Relaxed crystal structures

CsK2PdF5 (P4/mbm), relaxed in HSE06:
{"group": "P4/mbm", "cell": {"a": 7.427, "c": 6.3}, "sites": [["Cs", "2a", 0, 0, 0], ["K", "4h", 0.1796, 0.6796, 0.5], ["Pd", "2d", 0, 0.5, 0], ["F", "2b", 0, 0, 0.5], ["F", "8k", 0.3702, 0.8702, 0.2227]]}

CsMgAlF6 (Imma), relaxed in HSE06:
{"group": "Imma", "cell": {"a": 7.232, "b": 7.062, "c": 10.106}, "sites": [["Cs", "4e", 0, 0.25, 0.6241], ["Al", "4a", 0, 0, 0], ["Mg", "4c", 0.25, 0.25, 0.25], ["F", "4e", 0, 0.25, 0.948], ["F", "4e", 0, 0.25, 0.325], ["F", "16j", 0.1759, 0.0475, 0.1206]]}

CsTaO2F2 (P4/mmm), relaxed in HSE06:
{"group": "P4/mmm", "cell": {"a": 3.899, "c": 6.8}, "sites": [["Cs", "1d", 0.5, 0.5, 0.5], ["Ta", "1a", 0, 0, 0], ["O", "2f", 0, 0.5, 0], ["F", "2g", 0, 0, 0.2915]]}

CsTi2O3F3 (F-43m), relaxed in HSE06:
{"group": "F-43m", "cell": {"a": 10.298}, "sites": [["Cs", "4b", 0.5, 0.5, 0.5], ["Cs", "4d", 0.75, 0.75, 0.75], ["Ti", "16e", 0.1143, 0.1143, 0.1143], ["O", "24f", 0.1879, 0, 0], ["F", "24g", 0.0659, 0.25, 0.25]]}

CsSn2O3F3 (F-43m), relaxed in HSE06:
{"group": "F-43m", "cell": {"a": 10.67}, "sites": [["Cs", "4b", 0.5, 0.5, 0.5], ["Cs", "4d", 0.75, 0.75, 0.75], ["Sn", "16e", 0.1145, 0.1145, 0.1145], ["O", "24f", 0.2037, 0, 0], ["F", "24g", 0.0704, 0.25, 0.25]]}

CsAlF4 (P-62m), relaxed in HSE06:
{"group": "P-62m", "cell": {"a": 9.579, "c": 3.728}, "sites": [["Cs", "3g", 0.5676, 0, 0.5], ["Al", "3f", 0.2151, 0, 0], ["F", "3f", 0.847, 0, 0], ["F", "3g", 0.2077, 0, 0.5], ["F", "6j", 0.1553, 0.4169, 0]]}

CsAl2OF5 (I-4m2), relaxed in HSE06:
{"group": "I-4m2", "cell": {"a": 6.942, "c": 9.866}, "sites": [["Cs", "2b", 0, 0, 0.5], ["Cs", "2c", 0, 0.5, 0.25], ["Al", "8i", 0.2339, 0, 0.1297], ["O", "4e", 0, 0, 0.1881], ["F", "4f", 0, 0.5, 0.5679], ["F", "8g", 0.1938, 0.1938, 0], ["F", "8h", 0.3156, 0.8156, 0.25]]}

CsAl2OF5 (I41md), relaxed in HSE06:
{"group": "I4_1md", "cell": {"a": 6.919, "c": 9.876}, "sites": [["Cs", "4a", 0, 0, 0.5], ["Al", "8b", 0, 0.2356, 0.1367], ["O", "4a", 0, 0, 0.1963], ["F", "4a", 0, 0, 0.8279], ["F", "16c", 0.1829, 0.1965, 1.0014]]}

CsAl2OF5 (Imma), relaxed in HSE06:
{"group": "Imma", "cell": {"a": 6.727, "b": 7.065, "c": 10.114}, "sites": [["Cs", "4e", 0, 0.25, 0.6058], ["Al", "4a", 0, 0, 0], ["Al", "4c", 0.25, 0.25, 0.25], ["F", "4e", 0, 0.25, 0.9422], ["O", "4e", 0, 0.25, 0.3011], ["F", "16j", 0.1896, 0.0553, 0.1177]]}

CsGa2OF5 (I41md), relaxed in HSE06:
{"group": "I4_1md", "cell": {"a": 7.139, "c": 10.328}, "sites": [["Cs", "4a", 0, 0, 0.5], ["Ga", "8b", 0, 0.2337, 0.1304], ["O", "4a", 0, 0, 0.1956], ["F", "4a", 0, 0, 0.8249], ["F", "16c", 0.1857, 0.2029, -0.0057]]}

CsNaSiF6 (F-43m), relaxed in HSE06:
{"group": "F-43m", "cell": {"a": 8.444}, "sites": [["Cs", "4c", 0.25, 0.25, 0.25], ["Na", "4b", 0.5, 0.5, 0.5], ["Si", "4a", 0, 0, 0], ["F", "24f", 0.2017, 0, 0]]}
